Relaxed structures from a DFT study of a neutral Sn atom on Si's site in clean Si(001)-2×1

They can include metastable forms and reference structures, such as a clean host or a free molecule. Learned potentials proposed many of the starting structures, and made any amorphous part.

A slab (H32Si223Sn), relaxed in r2SCAN+rVV10 with the first 64 atoms held:
256
Lattice="15.3748 0 0 0 15.3748 0 0 0 32.5" pbc="T T F"
H 1.133 1.922 6
H 2.711 1.922 6
H 4.977 1.922 6
H 6.554 1.922 6
H 8.82 1.922 6
H 10.398 1.922 6
H 12.664 1.922 6
H 14.242 1.922 6
H 1.133 5.766 6
H 2.711 5.766 6
H 4.977 5.766 6
H 6.554 5.766 6
H 8.82 5.766 6
H 10.398 5.766 6
H 12.664 5.766 6
H 14.242 5.766 6
H 1.133 9.609 6
H 2.711 9.609 6
H 4.977 9.609 6
H 6.554 9.609 6
H 8.82 9.609 6
H 10.398 9.609 6
H 12.664 9.609 6
H 14.242 9.609 6
H 1.133 13.453 6
H 2.711 13.453 6
H 4.977 13.453 6
H 6.554 13.453 6
H 8.82 13.453 6
H 10.398 13.453 6
H 12.664 13.453 6
H 14.242 13.453 6
Si 0 1.922 6.968
Si 3.844 1.922 6.968
Si 7.687 1.922 6.968
Si 11.531 1.922 6.968
Si 0 5.766 6.968
Si 3.844 5.766 6.968
Si 7.687 5.766 6.968
Si 11.531 5.766 6.968
Si 0 9.609 6.968
Si 3.844 9.609 6.968
Si 7.687 9.609 6.968
Si 11.531 9.609 6.968
Si 0 13.453 6.968
Si 3.844 13.453 6.968
Si 7.687 13.453 6.968
Si 11.531 13.453 6.968
Si 0 0 8.327
Si 3.844 0 8.327
Si 7.687 0 8.327
Si 11.531 0 8.327
Si 0 3.844 8.327
Si 3.844 3.844 8.327
Si 7.687 3.844 8.327
Si 11.531 3.844 8.327
Si 0 7.687 8.327
Si 3.844 7.687 8.327
Si 7.687 7.687 8.327
Si 11.531 7.687 8.327
Si 0 11.531 8.327
Si 3.844 11.531 8.327
Si 7.687 11.531 8.327
Si 11.531 11.531 8.327
Si 1.922 0 9.681
Si 5.766 0 9.688
Si 9.609 0 9.68
Si 13.452 0 9.688
Si 1.922 3.844 9.681
Si 5.766 3.844 9.688
Si 9.609 3.844 9.68
Si 13.453 3.844 9.688
Si 1.922 7.687 9.68
Si 5.766 7.687 9.688
Si 9.609 7.687 9.68
Si 13.453 7.688 9.688
Si 1.922 11.531 9.681
Si 5.766 11.531 9.688
Si 9.609 11.531 9.68
Si 13.453 11.531 9.688
Si 1.923 1.922 11.036
Si 5.766 1.922 11.049
Si 9.609 1.922 11.036
Si 1.922 5.766 11.036
Si 5.766 5.766 11.05
Si 9.609 5.766 11.036
Si 13.452 5.766 11.05
Si 1.923 9.609 11.036
Si 5.766 9.609 11.049
Si 9.609 9.609 11.036
Si 13.453 9.609 11.05
Si 1.923 13.453 11.036
Si 5.766 13.453 11.049
Si 9.608 13.453 11.035
Si 13.451 13.453 11.049
Si 13.453 1.922 11.05
Si 0.009 1.922 12.401
Si 3.837 1.922 12.401
Si 7.696 1.922 12.402
Si 11.522 1.922 12.402
Si 0.008 5.765 12.401
Si 3.836 5.766 12.402
Si 7.696 5.765 12.402
Si 11.522 5.766 12.401
Si 0.009 9.609 12.4
Si 3.837 9.609 12.401
Si 7.696 9.609 12.402
Si 11.522 9.609 12.402
Si 0.007 13.453 12.398
Si 3.837 13.454 12.403
Si 7.695 13.453 12.402
Si 11.521 13.453 12.401
Si 0.017 -0.002 13.758
Si 3.838 0.001 13.762
Si 7.704 0 13.76
Si 11.52 0 13.761
Si 0.008 3.844 13.76
Si 3.828 3.844 13.76
Si 7.696 3.844 13.762
Si 11.513 3.844 13.76
Si 0.016 7.687 13.759
Si 3.837 7.688 13.762
Si 7.704 7.687 13.761
Si 11.521 7.687 13.762
Si 0.009 11.532 13.757
Si 3.83 11.53 13.76
Si 7.696 11.531 13.761
Si 11.512 11.531 13.759
Si 1.927 0 15.143
Si 5.773 0.001 15.096
Si 9.612 0.001 15.148
Si 1.918 3.845 15.144
Si 5.76 3.844 15.095
Si 9.604 3.844 15.148
Si 13.446 3.843 15.091
Si 1.927 7.688 15.145
Si 5.772 7.687 15.095
Si 9.613 7.687 15.149
Si 13.458 7.686 15.092
Si 1.918 11.534 15.141
Si 5.763 11.53 15.096
Si 9.603 11.53 15.148
Si 13.447 11.53 15.088
Si 13.458 15.373 15.089
Si 5.767 1.924 16.445
Si 13.449 1.919 16.436
Si 5.766 5.766 16.444
Si 13.451 5.764 16.44
Si 5.77 9.608 16.446
Si 13.45 9.61 16.437
Si 5.769 13.453 16.444
Si 13.457 13.45 16.436
Si 1.918 1.921 16.511
Si 9.607 1.923 16.52
Si 1.922 5.766 16.515
Si 9.608 5.765 16.52
Si 1.918 9.614 16.51
Si 9.607 9.608 16.52
Si 1.93 13.454 16.514
Si 9.609 13.452 16.517
Si 3.878 1.92 17.831
Si 7.648 1.928 17.848
Si 11.569 1.919 17.837
Si 15.331 1.921 17.832
Si 3.882 5.77 17.839
Si 7.647 5.765 17.844
Si 11.57 5.762 17.839
Si 15.335 5.765 17.834
Si 3.878 9.62 17.829
Si 11.57 9.606 17.838
Si 15.332 9.612 17.831
Si 11.574 13.448 17.83
Si 3.889 13.457 17.843
Si 7.65 13.452 17.843
Si 15.343 13.452 17.829
Si 7.65 9.604 17.85
Si 3.884 0.007 19.202
Si 7.607 0.002 19.2
Si 3.916 3.84 19.188
Si 11.611 3.84 19.198
Si 15.33 3.841 19.192
Si 7.654 3.85 19.213
Si 3.865 7.703 19.186
Si 7.606 7.679 19.212
Si 11.561 7.684 19.198
Si 15.283 7.69 19.187
Si 3.935 11.534 19.2
Si 7.658 11.53 19.206
Si 11.618 11.53 19.192
Si 15.349 11.533 19.191
Si 11.571 15.366 19.189
Si 15.3 15.372 19.185
Si 1.894 0.004 20.432
Si 1.94 3.842 20.425
Si 1.879 7.698 20.425
Si 1.959 11.534 20.433
Si 9.648 11.518 20.438
Si 9.587 15.359 20.427
Si 9.644 3.833 20.45
Si 9.585 7.658 20.451
Si 5.742 0.013 20.682
Si 5.778 3.838 20.668
Si 13.477 3.846 20.675
Si 5.715 7.711 20.663
Si 13.421 7.683 20.669
Si 5.803 11.533 20.685
Si 13.492 11.535 20.66
Si 13.433 15.366 20.656
Si 1.863 5.77 21.744
Si 1.928 1.926 21.767
Si 9.626 1.899 21.762
Si 9.648 5.741 21.796
Si 1.925 9.613 21.769
Si 9.622 9.589 21.764
Si 9.616 13.441 21.772
Si 1.929 13.457 21.763
Si 5.613 5.775 22.02
Si 5.779 1.935 22.098
Si 13.468 1.907 22.055
Si 13.438 5.768 22.087
Si 5.78 9.613 22.099
Si 13.466 9.614 22.055
Si 5.77 13.463 22.079
Si 13.462 13.452 22.067
Si 0.113 1.811 23.308
Si 7.837 1.812 23.314
Si 3.734 2.04 23.322
Si 11.449 2.001 23.298
Si 3.639 5.662 23.292
Si 0.086 5.874 23.311
Si 0.11 9.506 23.311
Si 7.837 9.572 23.325
Si 3.735 9.722 23.325
Si 11.444 9.709 23.292
Si 11.436 13.34 23.313
Si 3.735 13.358 23.315
Si 0.118 13.56 23.307
Si 7.799 13.605 23.326
Si 11.431 5.653 23.356
Sn 7.678 5.953 23.553
Si 0.978 3.844 24.046
Si 2.815 7.705 24.049
Si 0.996 11.532 24.049
Si 8.71 11.604 24.019
Si 10.545 15.362 24.05
Si 2.849 0.01 24.053
Si 10.571 7.709 24.093
Si 8.773 3.756 24.187
Si 0.627 -0.001 24.768
Si 8.326 0.014 24.792
Si 11.018 3.791 24.799
Si 3.195 3.854 24.775
Si 0.598 7.691 24.771
Si 3.215 11.542 24.772
Si 10.924 11.524 24.763
Si 8.424 7.967 25.003

A slab (H32Si223Sn), relaxed in r2SCAN+rVV10 with the first 64 atoms held:
256
Lattice="15.3748 0 0 0 15.3748 0 0 0 32.5" pbc="T T F"
H 1.133 1.922 6
H 2.711 1.922 6
H 4.977 1.922 6
H 6.554 1.922 6
H 8.82 1.922 6
H 10.398 1.922 6
H 12.664 1.922 6
H 14.242 1.922 6
H 1.133 5.766 6
H 2.711 5.766 6
H 4.977 5.766 6
H 6.554 5.766 6
H 8.82 5.766 6
H 10.398 5.766 6
H 12.664 5.766 6
H 14.242 5.766 6
H 1.133 9.609 6
H 2.711 9.609 6
H 4.977 9.609 6
H 6.554 9.609 6
H 8.82 9.609 6
H 10.398 9.609 6
H 12.664 9.609 6
H 14.242 9.609 6
H 1.133 13.453 6
H 2.711 13.453 6
H 4.977 13.453 6
H 6.554 13.453 6
H 8.82 13.453 6
H 10.398 13.453 6
H 12.664 13.453 6
H 14.242 13.453 6
Si 0 1.922 6.968
Si 3.844 1.922 6.968
Si 7.687 1.922 6.968
Si 11.531 1.922 6.968
Si 0 5.766 6.968
Si 3.844 5.766 6.968
Si 7.687 5.766 6.968
Si 11.531 5.766 6.968
Si 0 9.609 6.968
Si 3.844 9.609 6.968
Si 7.687 9.609 6.968
Si 11.531 9.609 6.968
Si 0 13.453 6.968
Si 3.844 13.453 6.968
Si 7.687 13.453 6.968
Si 11.531 13.453 6.968
Si 0 0 8.327
Si 3.844 0 8.327
Si 7.687 0 8.327
Si 11.531 0 8.327
Si 0 3.844 8.327
Si 3.844 3.844 8.327
Si 7.687 3.844 8.327
Si 11.531 3.844 8.327
Si 0 7.687 8.327
Si 3.844 7.687 8.327
Si 7.687 7.687 8.327
Si 11.531 7.687 8.327
Si 0 11.531 8.327
Si 3.844 11.531 8.327
Si 7.687 11.531 8.327
Si 11.531 11.531 8.327
Si 1.922 0 9.681
Si 5.766 0 9.688
Si 9.61 0 9.681
Si 13.453 0.001 9.687
Si 1.922 3.844 9.681
Si 5.765 3.844 9.688
Si 9.609 3.844 9.681
Si 13.453 3.844 9.688
Si 1.922 7.687 9.681
Si 5.766 7.687 9.688
Si 9.609 7.687 9.681
Si 13.453 7.687 9.688
Si 1.922 11.531 9.681
Si 5.765 11.531 9.688
Si 9.609 11.531 9.681
Si 13.453 11.53 9.687
Si 1.922 1.922 11.036
Si 5.766 1.922 11.049
Si 9.609 1.922 11.036
Si 1.922 5.766 11.036
Si 5.766 5.766 11.05
Si 9.609 5.766 11.036
Si 13.453 5.766 11.05
Si 1.922 9.609 11.036
Si 5.766 9.609 11.049
Si 9.609 9.609 11.036
Si 1.922 13.453 11.036
Si 5.766 13.453 11.048
Si 9.61 13.453 11.036
Si 13.453 13.453 11.044
Si 13.453 1.923 11.05
Si 13.453 9.608 11.05
Si 0.008 1.922 12.402
Si 3.836 1.923 12.401
Si 7.695 1.922 12.401
Si 11.523 1.923 12.402
Si 0.008 5.766 12.402
Si 3.836 5.766 12.402
Si 7.695 5.765 12.402
Si 11.523 5.766 12.402
Si 0.008 9.608 12.402
Si 3.836 9.609 12.401
Si 7.695 9.608 12.401
Si 11.523 9.609 12.402
Si 0.005 13.453 12.398
Si 3.837 13.453 12.401
Si 7.695 13.453 12.401
Si 11.526 13.453 12.398
Si 3.829 0 13.759
Si 7.695 0 13.76
Si 11.517 -0.001 13.758
Si 0.017 3.844 13.761
Si 3.836 3.844 13.762
Si 7.703 3.843 13.761
Si 11.523 3.845 13.763
Si 0.009 7.686 13.763
Si 3.828 7.688 13.761
Si 7.695 7.687 13.762
Si 11.514 7.687 13.761
Si 0.014 11.532 13.758
Si 3.836 11.532 13.76
Si 7.703 11.531 13.759
Si 11.526 11.533 13.758
Si 0.006 15.373 13.758
Si 5.76 0 15.095
Si 13.448 0.003 15.095
Si 1.927 3.844 15.147
Si 5.771 3.843 15.095
Si 9.613 3.844 15.147
Si 13.459 3.845 15.096
Si 1.919 7.687 15.147
Si 5.76 7.688 15.095
Si 9.604 7.687 15.147
Si 13.447 7.687 15.095
Si 1.924 11.535 15.139
Si 5.771 11.531 15.095
Si 9.616 11.536 15.139
Si 13.458 11.529 15.095
Si 1.915 15.37 15.139
Si 9.607 15.371 15.139
Si 5.766 1.922 16.445
Si 13.453 1.925 16.447
Si 5.766 5.766 16.444
Si 13.453 5.766 16.445
Si 5.765 9.609 16.445
Si 13.453 9.606 16.447
Si 5.766 13.453 16.445
Si 13.453 13.453 16.439
Si 1.916 1.914 16.506
Si 9.615 1.916 16.507
Si 1.926 5.765 16.52
Si 9.606 5.766 16.52
Si 1.916 9.615 16.507
Si 9.616 9.617 16.506
Si 1.926 13.452 16.514
Si 9.605 13.453 16.514
Si 3.871 1.91 17.827
Si 7.66 1.914 17.829
Si 11.567 1.925 17.841
Si 15.339 1.925 17.841
Si 3.887 5.764 17.845
Si 7.645 5.767 17.845
Si 11.568 5.764 17.839
Si 15.339 5.767 17.84
Si 3.871 9.617 17.829
Si 7.661 9.621 17.827
Si 11.567 9.606 17.841
Si 15.339 9.607 17.841
Si 3.885 13.451 17.844
Si 7.646 13.455 17.844
Si 11.566 13.453 17.83
Si 15.34 13.452 17.83
Si 3.929 -0.001 19.203
Si 7.651 0.002 19.206
Si 3.86 3.825 19.185
Si 7.619 3.83 19.186
Si 11.557 3.847 19.205
Si 15.297 3.849 19.202
Si 3.913 7.701 19.187
Si 7.671 7.706 19.185
Si 11.609 7.682 19.201
Si 15.349 7.684 19.205
Si 3.88 11.529 19.205
Si 7.602 11.532 19.203
Si 11.561 11.535 19.191
Si 15.296 11.534 19.19
Si 11.609 15.372 19.191
Si 15.345 15.371 19.191
Si 9.639 0.003 20.438
Si 1.892 11.528 20.437
Si 9.58 11.535 20.436
Si 1.951 15.371 20.436
Si 1.891 3.849 20.454
Si 9.576 3.856 20.457
Si 1.956 7.676 20.457
Si 9.64 7.683 20.455
Si 5.734 3.729 20.612
Si 5.798 7.802 20.613
Si 13.423 3.845 20.669
Si 13.483 7.686 20.669
Si 5.736 11.542 20.69
Si 13.423 11.539 20.655
Si 5.795 15.363 20.691
Si 13.483 15.366 20.655
Si 1.913 1.916 21.768
Si 9.612 1.925 21.773
Si 1.895 5.762 21.814
Si 9.636 5.77 21.814
Si 1.92 9.608 21.773
Si 9.618 9.615 21.769
Si 1.921 13.451 21.771
Si 9.608 13.455 21.771
Si 13.452 1.909 22.049
Si 13.454 9.622 22.049
Si 5.765 1.897 22.101
Si 13.453 5.765 22.077
Si 5.767 9.635 22.101
Si 5.765 13.453 22.089
Si 13.452 13.453 22.067
Sn 5.766 5.765 22.179
Si 3.707 1.847 23.326
Si 11.436 1.813 23.295
Si 0.091 2.009 23.3
Si 7.817 2.022 23.335
Si 0.075 5.646 23.339
Si 11.456 5.884 23.338
Si 3.715 9.51 23.336
Si 11.441 9.522 23.301
Si 0.095 9.718 23.296
Si 7.825 9.684 23.326
Si 0.105 13.336 23.312
Si 7.801 13.331 23.324
Si 3.729 13.574 23.325
Si 11.424 13.569 23.311
Si 7.958 5.624 23.495
Si 3.573 5.906 23.495
Si 2.752 3.837 24.134
Si 10.601 3.836 24.085
Si 0.931 7.694 24.084
Si 8.779 7.693 24.133
Si 2.834 11.547 24.051
Si 10.547 11.541 24.051
Si 0.983 15.364 24.051
Si 8.695 15.357 24.05
Si 3.202 0.016 24.775
Si 10.917 0.008 24.767
Si 0.522 3.807 24.793
Si 11.009 7.723 24.793
Si 0.61 11.523 24.769
Si 8.328 11.514 24.776
Si 8.412 3.764 24.878
Si 3.119 7.767 24.876

A slab (H32Si223Sn), relaxed in r2SCAN+rVV10 with the first 64 atoms held:
256
Lattice="15.3748 0 0 0 15.3748 0 0 0 32.5" pbc="T T F"
H 1.133 1.922 6
H 2.711 1.922 6
H 4.977 1.922 6
H 6.554 1.922 6
H 8.82 1.922 6
H 10.398 1.922 6
H 12.664 1.922 6
H 14.242 1.922 6
H 1.133 5.766 6
H 2.711 5.766 6
H 4.977 5.766 6
H 6.554 5.766 6
H 8.82 5.766 6
H 10.398 5.766 6
H 12.664 5.766 6
H 14.242 5.766 6
H 1.133 9.609 6
H 2.711 9.609 6
H 4.977 9.609 6
H 6.554 9.609 6
H 8.82 9.609 6
H 10.398 9.609 6
H 12.664 9.609 6
H 14.242 9.609 6
H 1.133 13.453 6
H 2.711 13.453 6
H 4.977 13.453 6
H 6.554 13.453 6
H 8.82 13.453 6
H 10.398 13.453 6
H 12.664 13.453 6
H 14.242 13.453 6
Si 0 1.922 6.968
Si 3.844 1.922 6.968
Si 7.687 1.922 6.968
Si 11.531 1.922 6.968
Si 0 5.766 6.968
Si 3.844 5.766 6.968
Si 7.687 5.766 6.968
Si 11.531 5.766 6.968
Si 0 9.609 6.968
Si 3.844 9.609 6.968
Si 7.687 9.609 6.968
Si 11.531 9.609 6.968
Si 0 13.453 6.968
Si 3.844 13.453 6.968
Si 7.687 13.453 6.968
Si 11.531 13.453 6.968
Si 0 0 8.327
Si 3.844 0 8.327
Si 7.687 0 8.327
Si 11.531 0 8.327
Si 0 3.844 8.327
Si 3.844 3.844 8.327
Si 7.687 3.844 8.327
Si 11.531 3.844 8.327
Si 0 7.687 8.327
Si 3.844 7.687 8.327
Si 7.687 7.687 8.327
Si 11.531 7.687 8.327
Si 0 11.531 8.327
Si 3.844 11.531 8.327
Si 7.687 11.531 8.327
Si 11.531 11.531 8.327
Si 1.922 0 9.681
Si 5.765 0 9.688
Si 9.609 0 9.681
Si 13.453 0.002 9.687
Si 1.922 3.844 9.681
Si 5.766 3.844 9.688
Si 9.609 3.844 9.681
Si 13.453 3.844 9.688
Si 1.922 7.687 9.681
Si 5.765 7.687 9.688
Si 9.609 7.687 9.681
Si 13.453 7.687 9.688
Si 1.922 11.531 9.681
Si 5.766 11.531 9.688
Si 9.61 11.531 9.681
Si 13.453 11.53 9.687
Si 1.922 1.922 11.036
Si 5.766 1.922 11.049
Si 9.609 1.922 11.036
Si 1.922 5.765 11.037
Si 5.766 5.766 11.05
Si 9.609 5.766 11.037
Si 13.453 5.766 11.05
Si 1.922 9.609 11.036
Si 5.766 9.609 11.049
Si 9.609 9.609 11.036
Si 1.922 13.453 11.036
Si 5.766 13.453 11.048
Si 9.609 13.453 11.036
Si 13.453 13.453 11.044
Si 13.453 1.923 11.05
Si 13.453 9.608 11.05
Si 0.008 1.923 12.402
Si 3.836 1.922 12.401
Si 7.695 1.922 12.402
Si 11.523 1.923 12.402
Si 0.008 5.765 12.402
Si 3.836 5.766 12.402
Si 7.695 5.765 12.402
Si 11.523 5.766 12.402
Si 0.008 9.609 12.402
Si 3.836 9.609 12.401
Si 7.695 9.609 12.401
Si 11.523 9.609 12.402
Si 0.005 13.453 12.398
Si 3.837 13.453 12.401
Si 7.694 13.453 12.401
Si 11.526 13.453 12.398
Si 3.836 0 13.76
Si 7.702 0 13.759
Si 11.525 -0.001 13.758
Si 0.009 3.844 13.763
Si 3.828 3.844 13.761
Si 7.695 3.844 13.762
Si 11.514 3.845 13.761
Si 0.017 7.686 13.761
Si 3.836 7.688 13.762
Si 7.703 7.687 13.761
Si 11.523 7.687 13.763
Si 0.006 11.533 13.758
Si 3.829 11.532 13.759
Si 7.695 11.531 13.76
Si 11.517 11.533 13.758
Si 0.014 15.373 13.758
Si 5.771 0 15.095
Si 13.458 0.003 15.095
Si 1.919 3.845 15.147
Si 5.76 3.843 15.096
Si 9.604 3.844 15.147
Si 13.447 3.844 15.095
Si 1.927 7.687 15.147
Si 5.771 7.688 15.095
Si 9.613 7.687 15.147
Si 13.459 7.686 15.095
Si 1.915 11.536 15.139
Si 5.76 11.531 15.095
Si 9.607 11.535 15.139
Si 13.448 11.528 15.095
Si 1.924 15.371 15.139
Si 9.616 15.37 15.139
Si 5.765 1.922 16.445
Si 13.453 1.925 16.447
Si 5.766 5.766 16.444
Si 13.453 5.766 16.445
Si 5.766 9.609 16.444
Si 13.453 9.606 16.447
Si 5.766 13.453 16.445
Si 13.453 13.453 16.439
Si 1.917 1.916 16.508
Si 9.615 1.914 16.506
Si 1.926 5.766 16.52
Si 9.606 5.765 16.52
Si 1.916 9.617 16.506
Si 9.615 9.615 16.507
Si 1.927 13.453 16.514
Si 9.604 13.452 16.514
Si 3.871 1.913 17.83
Si 7.661 1.911 17.827
Si 11.567 1.924 17.84
Si 15.339 1.925 17.841
Si 3.887 5.767 17.846
Si 7.644 5.765 17.846
Si 11.567 5.766 17.84
Si 15.339 5.765 17.84
Si 3.871 9.62 17.827
Si 7.66 9.618 17.829
Si 11.567 9.605 17.841
Si 15.339 9.607 17.84
Si 3.885 13.454 17.845
Si 7.646 13.452 17.845
Si 11.566 13.451 17.83
Si 15.34 13.454 17.83
Si 3.88 0.002 19.206
Si 7.602 0 19.204
Si 3.913 3.83 19.187
Si 7.671 3.826 19.186
Si 11.609 3.848 19.201
Si 15.349 3.848 19.205
Si 3.86 7.706 19.186
Si 7.619 7.702 19.187
Si 11.556 7.683 19.205
Si 15.297 7.683 19.202
Si 3.93 11.531 19.204
Si 7.652 11.529 19.206
Si 11.609 11.532 19.19
Si 15.346 11.536 19.19
Si 11.56 15.37 19.19
Si 15.297 15.373 19.19
Si 1.891 0.005 20.438
Si 1.952 11.537 20.436
Si 9.64 11.526 20.438
Si 9.58 15.369 20.436
Si 9.641 3.847 20.455
Si 1.956 3.857 20.458
Si 1.891 7.685 20.455
Si 9.575 7.674 20.457
Si 5.798 3.73 20.613
Si 5.733 7.802 20.613
Si 13.484 3.845 20.668
Si 13.422 7.686 20.668
Si 5.796 11.543 20.691
Si 13.483 11.54 20.654
Si 5.735 15.363 20.691
Si 13.422 15.365 20.654
Si 1.919 1.927 21.775
Si 9.619 1.914 21.769
Si 1.895 5.773 21.815
Si 9.636 5.759 21.816
Si 1.913 9.618 21.769
Si 9.611 9.605 21.774
Si 9.61 13.448 21.771
Si 1.922 13.457 21.771
Si 13.454 1.908 22.049
Si 13.452 9.622 22.049
Si 5.766 1.897 22.102
Si 13.453 5.765 22.075
Si 5.765 9.634 22.102
Si 5.765 13.453 22.089
Si 13.453 13.452 22.066
Sn 5.766 5.766 22.18
Si 0.094 1.81 23.296
Si 7.825 1.845 23.325
Si 3.714 2.024 23.337
Si 11.442 2.011 23.301
Si 11.457 5.648 23.337
Si 0.074 5.881 23.337
Si 0.089 9.52 23.301
Si 7.817 9.508 23.337
Si 3.706 9.687 23.326
Si 11.437 9.72 23.296
Si 3.73 13.334 23.326
Si 11.426 13.339 23.311
Si 0.105 13.565 23.31
Si 7.802 13.572 23.324
Si 3.573 5.628 23.497
Si 7.958 5.905 23.498
Si 2.834 15.36 24.05
Si 0.927 3.834 24.084
Si 8.779 3.836 24.133
Si 2.753 7.697 24.135
Si 10.603 7.696 24.083
Si 0.982 11.538 24.052
Si 8.696 11.546 24.051
Si 10.55 15.367 24.051
Si 0.61 0.005 24.767
Si 8.331 0.015 24.773
Si 11.009 3.809 24.792
Si 0.521 7.721 24.792
Si 3.201 11.516 24.775
Si 10.919 11.525 24.768
Si 3.116 3.766 24.877
Si 8.415 7.766 24.878
